Relaxed point defects in ReNb2 (P-3m1)

Each is one defect in a periodic cell, named by the atoms that it adds and removes. Nearby atoms may have rearranged, and its site needn't be the most stable one. Unless it was free, the lattice is the bulk crystal's, which may come from another functional.

One interstitial H atom (HNb6Re3), relaxed in r2SCAN with the lattice free:
10
Lattice="-2.2754 -3.9549 2.8291 2.279 -3.9606 5.6532 -4.5595 0.0035 5.6562" pbc="T T T"
Re -2.312 -3.882 2.909
Nb -2.258 -1.281 3.761
Nb -0.009 -2.613 4.733
Re -2.292 -3.915 5.661
Nb -0.023 -5.248 6.587
Nb -4.578 -2.582 7.556
Re -2.319 -3.886 8.416
Nb -4.573 -5.233 9.42
H -1.807 -4.777 9.901
Nb -2.306 -6.593 10.398
